Relaxed structures from a DFT study of a free-standing 0.72 nm thick (100) film of NiAl (Pm-3m); 5 atomic layers, both faces Al-terminated, with 6.1 O atoms/nm² adsorbed in an ordered layer on the top face

They can include metastable forms, forms that only their symmetry keeps from distorting, and reference structures, such as a clean host or a free molecule. Many lattices were held, and may come from another functional.

A film (6 Al, 4 Ni and 1 O atoms), relaxed in PBEsol:
11
Lattice="2.8616 2.8616 0 -2.8616 2.8616 0 0 0 20.7" pbc="T T F"
Al -1.359 1.567 7.556
Al 1.504 1.559 7.555
Ni 0.063 0.133 8.896
Ni 0.079 2.993 8.901
Al 1.493 1.533 10.383
Al -1.37 1.594 10.384
Ni -0.028 0.133 11.742
Ni 0.151 2.994 11.972
Al 1.464 1.48 13.285
Al -1.399 1.646 13.286
O -1.973 2.995 14.323

A film (6 Al, 4 Ni and 1 O atoms), relaxed in PBEsol:
11
Lattice="2.8616 2.8616 0 -2.8616 2.8616 0 0 0 20.7" pbc="T T F"
Al -1.415 1.441 7.484
Al 1.428 1.443 7.484
Ni -2.855 2.858 8.83
Ni 0.005 2.887 8.836
Al -1.389 1.438 10.315
Al 1.399 1.438 10.314
Ni 0.004 5.634 11.717
Ni 0.004 2.968 11.831
Al -1.337 1.426 13.217
Al 1.344 1.426 13.216
O 0.004 1.155 14.348

A film (6 Al, 4 Ni and 1 O atoms), relaxed in PBEsol:
11
Lattice="2.8616 2.8616 0 -2.8616 2.8616 0 0 0 20.7" pbc="T T F"
Al 1.384 1.454 7.455
Al 1.385 4.323 7.455
Ni -0.039 2.888 8.799
Ni 2.808 2.887 8.797
Al 1.378 1.424 10.284
Al -1.483 1.486 10.285
Ni 2.722 2.885 11.65
Ni 0.042 2.884 11.867
Al 1.357 1.368 13.19
Al -1.505 1.537 13.191
O -2.033 2.883 14.248

A film (6 Al, 4 Ni and 1 O atoms), relaxed in PBEsol:
11
Lattice="2.8616 2.8616 0 -2.8616 2.8616 0 0 0 20.7" pbc="T T F"
Al -1.429 4.251 7.435
Al 1.437 4.251 7.435
Ni 0.004 2.826 8.777
Ni 0.004 5.674 8.777
Al -1.456 4.243 10.264
Al 1.464 4.243 10.264
Ni 0.004 5.586 11.622
Ni 0.004 2.905 11.856
Al -1.343 1.356 13.168
Al 1.351 1.356 13.168
O 0.004 0.778 14.204

A film (6 Al, 4 Ni and 1 O atoms), relaxed in r2SCAN:
11
Lattice="2.8616 2.8616 0 -2.8616 2.8616 0 0 0 20.7" pbc="T T F"
Al -1.448 4.189 7.45
Al 1.456 4.189 7.45
Ni 0.004 2.787 8.777
Ni 0.004 5.592 8.777
Al -1.471 4.19 10.263
Al 1.48 4.19 10.263
Ni 0.004 2.866 11.716
Ni 0.004 5.517 11.698
Al -1.325 1.327 13.14
Al -1.529 4.189 13.14
O 0.004 1.29 14.296
